Relaxed structures: Cm ScAl3N4(010) [wurtzite (11-20)] on Pnma NdRhO3(011)

2 cells of ScAl3N4(010) on 2 of NdRhO3(011), with [100] along [11-1]; the film is strained by +1.5% and −4.3% in the plane and +1.3% along its normal. The learned potential PET-MAD placed the film on the substrate, for up to three pairs of terminations. DFT then relaxed up to 6 Å on each side of the interface, with the rest of the substrate held and the rest of the film rigid, and the same atoms of each slab alone.

The interface (72 Al, 96 N, 40 Nd, 120 O, 40 Rh and 24 Sc atoms), relaxed in r2SCAN+rVV10:
392
Lattice="5.8228 9.4283 0 -5.8228 9.4283 0 0 0 56" pbc="T T F"
O 0.143 8.59 6.897
O 0.143 18.018 6.897
Rh -0.067 7.022 7.818
Rh -0.067 16.451 7.818
O 0.15 4.941 8.279
O 0.15 14.37 8.279
Nd 0.243 0.703 8.632
Nd 2.516 4.787 8.552
O -1.812 6.869 8.561
O 4.011 6.869 8.561
Nd 0.243 10.131 8.632
Nd 2.516 14.215 8.552
O -1.317 2.408 8.739
O -1.317 11.836 8.739
O 1.587 2.653 9.041
O 1.478 6.982 8.986
O 1.587 12.082 9.041
O 1.478 16.41 8.986
Rh -2.882 8.113 9.713
Rh 2.941 8.113 9.713
Rh -0.058 3.563 9.774
Rh -0.058 12.991 9.774
O -1.17 9.167 10.307
O 4.652 9.167 10.307
O -1.838 4.472 10.38
O -1.838 13.901 10.38
Nd -0.322 6.539 10.74
O -4.162 9.466 10.695
O 1.661 9.466 10.695
Nd -0.322 15.968 10.74
Nd -2.598 11.311 10.753
Nd 3.225 11.311 10.753
O 1.238 4.797 10.894
O 1.238 14.225 10.894
O -0.22 2.267 11.346
O -0.22 11.695 11.346
O -2.683 6.999 11.384
O 3.14 6.999 11.384
Rh -0.016 0.342 11.935
Rh -0.016 9.77 11.935
Rh -2.893 5.1 11.993
Rh 2.93 5.1 11.993
O 0.166 7.843 12.62
O 0.166 17.271 12.62
O -3.05 12.597 12.665
O 2.772 12.597 12.665
O -1.099 5.333 12.998
O -1.789 10.031 12.995
O 4.034 10.031 12.995
O -1.099 14.761 12.998
Nd 0.446 3.538 13.228
Nd -3.357 8.252 13.228
Nd 2.465 8.252 13.228
Nd 0.446 12.966 13.228
O 1.77 5.68 13.637
O -4.681 10.394 13.637
O 1.142 10.394 13.637
O 1.77 15.108 13.637
Rh 0 6.575 14.218
Rh -2.911 11.289 14.218
Rh 2.911 11.289 14.218
Rh 0 16.003 14.218
O -1.142 2.756 14.799
O -1.77 7.471 14.799
O 4.053 7.471 14.799
O -1.142 12.185 14.799
Nd -2.465 4.899 15.208
Nd -0.446 9.613 15.208
Nd 5.377 9.613 15.208
Nd -2.465 14.327 15.208
O 1.77 3.152 15.375
O -4.681 7.867 15.375
O 1.142 7.867 15.375
O 1.77 12.581 15.375
O -0.194 5.307 15.802
O -2.717 10.021 15.802
O 3.106 10.021 15.802
O -0.194 14.735 15.802
Rh 0 3.374 16.419
Rh -2.911 8.089 16.419
Rh 2.911 8.089 16.419
Rh 0 12.803 16.419
O 0.194 1.442 17.036
O -3.106 6.156 17.036
O 2.717 6.156 17.036
O 0.194 10.87 17.036
O -1.77 3.597 17.463
O -1.142 8.311 17.463
O 4.681 8.311 17.463
O -1.77 13.025 17.463
Nd 0.446 6.565 17.63
Nd -3.358 11.279 17.63
Nd 2.465 11.279 17.63
Nd 0.446 15.993 17.63
O 1.142 3.993 18.039
O -4.053 8.707 18.039
O 1.77 8.707 18.039
O 1.142 13.421 18.039
Rh 0 0.174 18.62
Rh -2.911 4.888 18.62
Rh 2.911 4.888 18.62
Rh 0 9.602 18.62
O -1.142 5.783 19.201
O -1.77 10.497 19.201
O 4.053 10.497 19.201
O -1.142 15.212 19.201
Nd -0.446 3.211 19.61
Nd -2.465 7.926 19.61
Nd 3.357 7.926 19.61
Nd -0.446 12.64 19.61
O 1.77 6.179 19.777
O -4.681 10.893 19.777
O 1.142 10.893 19.777
O 1.77 15.608 19.777
O -0.194 8.334 20.203
O -2.717 13.048 20.203
O 3.106 13.048 20.203
O -0.194 17.762 20.203
Rh 0 6.401 20.821
Rh -2.911 11.116 20.821
Rh 2.911 11.116 20.821
Rh 0 15.83 20.821
O 0.194 4.469 21.438
O -3.106 9.183 21.438
O 2.717 9.183 21.438
O 0.194 13.897 21.438
O -1.142 1.909 21.865
O -1.77 6.623 21.865
O 4.053 6.623 21.865
O -1.142 11.338 21.865
Nd 2.465 4.877 22.032
Nd -5.377 9.591 22.032
Nd 0.446 9.591 22.032
Nd 2.465 14.306 22.032
O 1.142 7.019 22.441
O -4.053 11.734 22.441
O 1.77 11.734 22.441
O 1.142 16.448 22.441
Rh 0 3.201 23.022
Rh -2.911 7.915 23.022
Rh 2.911 7.915 23.022
Rh 0 12.629 23.022
O -1.77 4.096 23.603
O -1.142 8.81 23.603
O 4.681 8.81 23.603
O -1.77 13.524 23.603
Nd -0.497 15.626 23.931
Nd -2.43 10.948 24.007
Nd 3.327 10.957 24.017
Nd -0.412 6.282 24.057
O 1.731 9.225 24.065
O 1.151 4.521 24.176
O -4.043 9.207 24.168
O 1.136 13.923 24.17
O -0.193 1.903 24.563
O -2.698 6.629 24.577
O -0.151 11.355 24.621
O 3.115 6.722 24.713
Rh 0.063 9.393 25.248
Rh 5.785 9.415 25.204
Rh 2.885 14.155 25.243
Rh 2.916 4.764 25.273
O 0.148 16.901 25.697
O -3.07 12.223 25.822
O 0.336 7.504 25.911
O 2.684 12.249 25.865
O 3.972 9.707 26.013
O -1.725 9.684 26.238
O -1.189 5.024 26.336
Nd -3.384 7.988 26.309
Nd 0.401 3.264 26.358
O -1.197 14.303 26.396
Nd 0.446 12.566 26.545
O -4.698 10.198 26.706
O 1.732 14.788 26.812
O 1.756 5.402 26.928
Nd 2.684 7.896 26.897
O 1.191 10.008 26.873
Rh -0.099 15.799 27.317
Rh 3.079 10.909 27.368
Rh -2.909 11 27.383
Rh -0.111 6.403 27.513
O -1.132 2.478 27.941
O -1.854 7.401 28.005
O -1.213 11.841 28.132
O 0.841 17.311 28.109
O 1.651 2.751 28.342
Nd -0.597 9.477 28.403
Nd -2.562 13.803 28.393
Nd -2.383 4.478 28.531
O -1.694 16.076 28.539
O 0.962 7.718 28.625
O 3.685 9.543 28.596
O 1.853 12.082 28.551
Nd 0.251 0.762 28.854
O -2.978 9.671 29.328
Rh -3.506 7.62 29.389
O -0.152 5.224 29.478
O 1.85 15.097 29.663
Rh 1.482 6.385 30.017
Sc -0.985 16.253 30.502
Sc 1.707 11.677 30.615
N 0.252 2.22 30.817
Al 0.144 4.087 30.909
N -2.296 7.344 30.94
Al -2.349 9.21 31.043
N -0.583 9.851 31.037
N 3.458 12.617 31.025
N 0.796 17.199 30.974
N -0.597 14.349 31.112
N 1.993 4.761 31.195
Al -3.86 6.284 31.308
Al 0.962 8.851 31.32
N 2.522 9.863 31.271
Al 4.396 11.047 31.35
Al -2.148 13.617 31.562
N 3.615 7.169 32.246
Sc -4.144 11.519 32.348
Sc -1.058 6.759 32.408
N 0.762 12.027 32.46
N -0.531 4.783 32.597
Al 2.021 6.214 32.596
Al -5.065 8.741 32.598
N -3.37 9.616 32.583
Al -0.758 11.01 32.591
Al 0.387 13.787 32.64
Al -2.27 4.016 32.671
N 0.796 7.649 32.726
Al 3.332 8.969 32.682
N 4.998 9.858 32.747
N -2.173 12.269 32.742
N 2.075 14.662 32.78
Sc -1.127 16.131 34.037
N 0.777 2.523 34.118
N -2.093 7.28 34.117
Sc 1.803 11.372 34.088
Al 0.413 4.328 34.189
N 2.172 5.209 34.233
Al -2.441 9.095 34.185
N -0.692 9.956 34.228
N 3.639 12.338 34.229
N 0.735 17.09 34.187
Al -0.818 1.57 34.266
Al -3.707 6.356 34.279
Al 0.745 8.634 34.325
N 2.455 9.424 34.296
Al -2.185 13.323 34.329
N -0.51 14.204 34.269
Al -2.169 3.917 35.835
N -0.454 4.743 35.825
Al 2.129 6.277 35.842
Sc -1.104 6.686 35.794
N 3.746 7.216 35.762
Al -5.073 8.634 35.825
N -3.354 9.459 35.817
Al -0.773 11.005 35.846
Sc -4.022 11.395 35.786
N 0.827 11.962 35.784
Al 0.472 13.767 35.829
N 2.194 14.671 35.842
N 0.754 7.599 35.885
Al 3.398 9.026 35.854
N 5.112 9.935 35.858
N -2.161 12.313 35.889
Al -0.791 1.554 37.448
N 0.787 2.52 37.449
Al 0.461 4.323 37.448
N 2.189 5.208 37.447
Al -3.703 6.268 37.448
N -2.124 7.234 37.449
Al 0.771 8.643 37.448
Al -2.45 9.037 37.448
N 2.486 9.472 37.448
N -0.723 9.922 37.447
Sc 1.845 11.417 37.449
N 3.693 12.359 37.448
Al -2.14 13.358 37.448
N -0.425 14.186 37.448
Sc -1.066 16.131 37.449
N 0.782 17.073 37.448
Al -2.14 3.929 39.07
N -0.425 4.758 39.07
Al 2.12 6.268 39.07
Sc -1.066 6.703 39.071
N 3.698 7.234 39.071
N 0.782 7.645 39.07
Al -5.051 8.643 39.07
Al 3.373 9.037 39.07
N -3.337 9.472 39.07
N 5.1 9.922 39.069
Al -0.791 10.982 39.07
Sc -3.978 11.417 39.071
N 0.787 11.948 39.071
N -2.13 12.359 39.07
Al 0.461 13.752 39.07
N 2.189 14.636 39.069
Al -0.791 1.554 40.692
N 0.787 2.52 40.693
Al 0.461 4.323 40.692
N 2.189 5.208 40.691
Al -3.703 6.268 40.692
N -2.124 7.234 40.693
Al 0.771 8.643 40.692
Al -2.45 9.037 40.692
N 2.486 9.472 40.692
N -0.723 9.922 40.691
Sc 1.845 11.417 40.693
N 3.693 12.359 40.691
Al -2.14 13.358 40.692
N -0.425 14.186 40.692
Sc -1.066 16.131 40.693
N 0.782 17.073 40.691
Al -2.14 3.929 42.314
N -0.425 4.758 42.314
Al 2.12 6.268 42.314
Sc -1.066 6.703 42.315
N 3.698 7.234 42.315
N 0.782 7.645 42.313
Al -5.051 8.643 42.314
Al 3.373 9.037 42.314
N -3.337 9.472 42.314
N 5.1 9.922 42.313
Al -0.791 10.982 42.314
Sc -3.978 11.417 42.315
N 0.787 11.948 42.315
N -2.13 12.359 42.313
Al 0.461 13.752 42.314
N 2.189 14.636 42.313
Al -0.791 1.554 43.935
N 0.787 2.52 43.937
Al 0.461 4.323 43.936
N 2.189 5.208 43.935
Al -3.703 6.268 43.935
N -2.124 7.234 43.937
Al 0.771 8.643 43.935
Al -2.45 9.037 43.936
N 2.486 9.472 43.936
N -0.723 9.922 43.935
Sc 1.845 11.417 43.937
N 3.693 12.359 43.935
Al -2.14 13.358 43.935
N -0.425 14.186 43.936
Sc -1.066 16.131 43.937
N 0.782 17.073 43.935
Al -2.158 3.929 45.505
N -0.444 4.761 45.549
Al 2.111 6.295 45.517
N 0.759 7.648 45.525
Al -5.07 8.643 45.505
Al 3.374 9.027 45.548
N -3.356 9.475 45.549
N 5.101 9.937 45.539
Al -0.8 11.009 45.517
N -2.153 12.362 45.525
Al 0.463 13.741 45.548
N 2.189 14.651 45.539
Sc -1.087 6.708 45.597
N 3.725 7.223 45.612
Sc -3.999 11.422 45.597
N 0.814 11.938 45.612
N 2.162 5.246 47.146
N -0.749 9.96 47.146
N 3.651 12.306 47.094
N 0.739 17.02 47.094
Al -0.786 1.593 47.15
Al 0.434 4.361 47.206
Al -3.697 6.307 47.15
Al 0.683 8.635 47.165
Al -2.477 9.075 47.206
N 2.436 9.427 47.177
Al -2.228 13.349 47.165
N -0.476 14.141 47.177
N 0.801 2.55 47.283
N -2.11 7.264 47.283
Sc 1.799 11.362 47.311
Sc -1.112 16.076 47.311
Al -2.176 4.133 48.42
Al -5.088 8.848 48.42
Al 2.03 6.511 48.532
Al -0.881 11.225 48.532
Al 3.547 8.929 48.576
N 5.085 9.881 48.638
Al 0.636 13.643 48.576
N 2.174 14.595 48.638
N -0.554 4.829 48.726
N 0.605 7.587 48.664
N -3.465 9.543 48.726
N -2.306 12.301 48.664
Sc -1.138 6.734 49
N 3.632 7.191 48.958
Sc -4.05 11.448 49
N 0.72 11.905 48.958

The slab of Pnma NdRhO3(011) alone (40 Nd, 120 O and 40 Rh atoms), relaxed in r2SCAN+rVV10:
200
Lattice="5.8228 9.4283 0 -5.8228 9.4283 0 0 0 38.4" pbc="T T F"
O 0.143 8.59 7.48
O 0.143 18.018 7.48
Rh -0.067 7.022 8.401
Rh -0.067 16.451 8.401
O 0.15 4.941 8.862
O 0.15 14.37 8.862
Nd 2.516 4.787 9.135
O -1.812 6.869 9.144
O 4.011 6.869 9.144
Nd 2.516 14.215 9.135
Nd 0.243 0.703 9.215
Nd 0.243 10.131 9.215
O -1.317 2.408 9.323
O -1.317 11.836 9.323
O 1.587 2.653 9.625
O 1.478 6.982 9.57
O 1.587 12.082 9.625
O 1.478 16.41 9.57
Rh -2.882 8.113 10.297
Rh 2.941 8.113 10.297
Rh -0.058 3.563 10.357
Rh -0.058 12.991 10.357
O -1.17 9.167 10.891
O 4.652 9.167 10.891
O -1.838 4.472 10.963
O -1.838 13.901 10.963
Nd -0.322 6.539 11.323
O -4.162 9.466 11.278
O 1.661 9.466 11.278
Nd -2.598 11.311 11.336
Nd 3.225 11.311 11.336
Nd -0.322 15.968 11.323
O 1.238 4.797 11.477
O 1.238 14.225 11.477
O -0.22 2.267 11.93
O -0.22 11.695 11.93
O -2.683 6.999 11.967
O 3.14 6.999 11.967
Rh -0.016 0.342 12.518
Rh -0.016 9.77 12.518
Rh -2.893 5.1 12.576
Rh 2.93 5.1 12.576
O 0.166 7.843 13.204
O -3.05 12.597 13.249
O 2.772 12.597 13.249
O 0.166 17.271 13.204
O -1.099 5.333 13.582
O -1.789 10.031 13.579
O 4.034 10.031 13.579
O -1.099 14.761 13.582
Nd 0.446 3.538 13.812
Nd -3.357 8.252 13.812
Nd 2.465 8.252 13.812
Nd 0.446 12.966 13.812
O 1.77 5.68 14.22
O -4.681 10.394 14.22
O 1.142 10.394 14.22
O 1.77 15.108 14.22
Rh 0 6.575 14.801
Rh -2.911 11.289 14.801
Rh 2.911 11.289 14.801
Rh 0 16.003 14.801
O -1.142 2.756 15.382
O -1.77 7.471 15.382
O 4.053 7.471 15.382
O -1.142 12.185 15.382
Nd -2.465 4.899 15.791
Nd -0.446 9.613 15.791
Nd 5.377 9.613 15.791
Nd -2.465 14.327 15.791
O 1.77 3.152 15.958
O -4.681 7.867 15.958
O 1.142 7.867 15.958
O 1.77 12.581 15.958
O -0.194 5.307 16.385
O -2.717 10.021 16.385
O 3.106 10.021 16.385
O -0.194 14.735 16.385
Rh 0 3.374 17.002
Rh -2.911 8.089 17.002
Rh 2.911 8.089 17.002
Rh 0 12.803 17.002
O 0.194 1.442 17.62
O -3.106 6.156 17.62
O 2.717 6.156 17.62
O 0.194 10.87 17.62
O -1.77 3.597 18.046
O -1.142 8.311 18.046
O 4.681 8.311 18.046
O -1.77 13.025 18.046
Nd 0.446 6.565 18.213
Nd -3.358 11.279 18.213
Nd 2.465 11.279 18.213
Nd 0.446 15.993 18.213
O 1.142 3.993 18.622
O -4.053 8.707 18.622
O 1.77 8.707 18.622
O 1.142 13.421 18.622
Rh 0 0.174 19.203
Rh -2.911 4.888 19.203
Rh 2.911 4.888 19.203
Rh 0 9.602 19.203
O -1.142 5.783 19.784
O -1.77 10.497 19.784
O 4.053 10.497 19.784
O -1.142 15.212 19.784
Nd -0.446 3.211 20.193
Nd -2.465 7.926 20.193
Nd 3.357 7.926 20.193
Nd -0.446 12.64 20.193
O 1.77 6.179 20.36
O -4.681 10.893 20.36
O 1.142 10.893 20.36
O 1.77 15.608 20.36
O -0.194 8.334 20.787
O -2.717 13.048 20.787
O 3.106 13.048 20.787
O -0.194 17.762 20.787
Rh 0 6.401 21.404
Rh -2.911 11.116 21.404
Rh 2.911 11.116 21.404
Rh 0 15.83 21.404
O 0.194 4.469 22.021
O -3.106 9.183 22.021
O 2.717 9.183 22.021
O 0.194 13.897 22.021
O -1.142 1.909 22.448
O -1.77 6.623 22.448
O 4.053 6.623 22.448
O -1.142 11.338 22.448
Nd 2.465 4.877 22.615
Nd -5.377 9.591 22.615
Nd 0.446 9.591 22.615
Nd 2.465 14.306 22.615
O 1.142 7.019 23.024
O -4.053 11.734 23.024
O 1.77 11.734 23.024
O 1.142 16.448 23.024
Rh 0 3.201 23.605
Rh -2.911 7.915 23.605
Rh 2.911 7.915 23.605
Rh 0 12.629 23.605
O -1.77 4.096 24.186
O -1.142 8.81 24.186
O 4.681 8.81 24.186
O -1.77 13.524 24.186
Nd -0.46 6.22 24.552
Nd -2.466 10.971 24.613
Nd 3.357 10.971 24.613
Nd -0.46 15.649 24.552
O 1.139 4.5 24.775
O -4.027 9.199 24.773
O 1.796 9.199 24.773
O 1.139 13.928 24.774
O -0.173 1.9 25.165
O -2.692 6.669 25.206
O 3.13 6.669 25.206
O -0.173 11.328 25.165
Rh -2.921 4.74 25.843
Rh 2.902 4.74 25.842
Rh 0.006 9.394 25.792
Rh 0.006 18.823 25.792
O 0.241 7.475 26.363
O -3.148 12.246 26.419
O 2.675 12.246 26.419
O 0.24 16.903 26.363
O -1.722 9.696 26.81
O 4.101 9.696 26.81
Nd 0.367 3.185 27.045
O -1.202 4.997 27.033
Nd -3.293 7.991 27.006
Nd 2.53 7.991 27.006
Nd 0.367 12.614 27.045
O -1.202 14.426 27.032
O -4.761 10.036 27.39
O 1.061 10.036 27.389
O 1.752 5.338 27.471
O 1.752 14.766 27.472
Rh 0.032 6.408 28.03
Rh -2.972 10.928 27.973
Rh 2.851 10.927 27.972
Rh 0.032 15.836 28.03
O -1.504 7.518 28.561
O 4.318 7.517 28.561
O -1.278 2.407 28.662
O -1.278 11.835 28.662
O 1.615 2.717 29.007
Nd -2.601 4.331 28.999
O 1.615 12.145 29.007
Nd -2.6 13.76 28.999
Nd -0.473 9.655 29.1
Nd 5.348 9.654 29.1
O 1.029 7.68 29.216
O 1.028 17.107 29.217
O -2.79 9.529 29.471
O 3.032 9.529 29.47
Rh -3.017 7.439 29.861
Rh 2.805 7.437 29.862
O -2.479 5.891 30.683
O 3.341 5.89 30.686
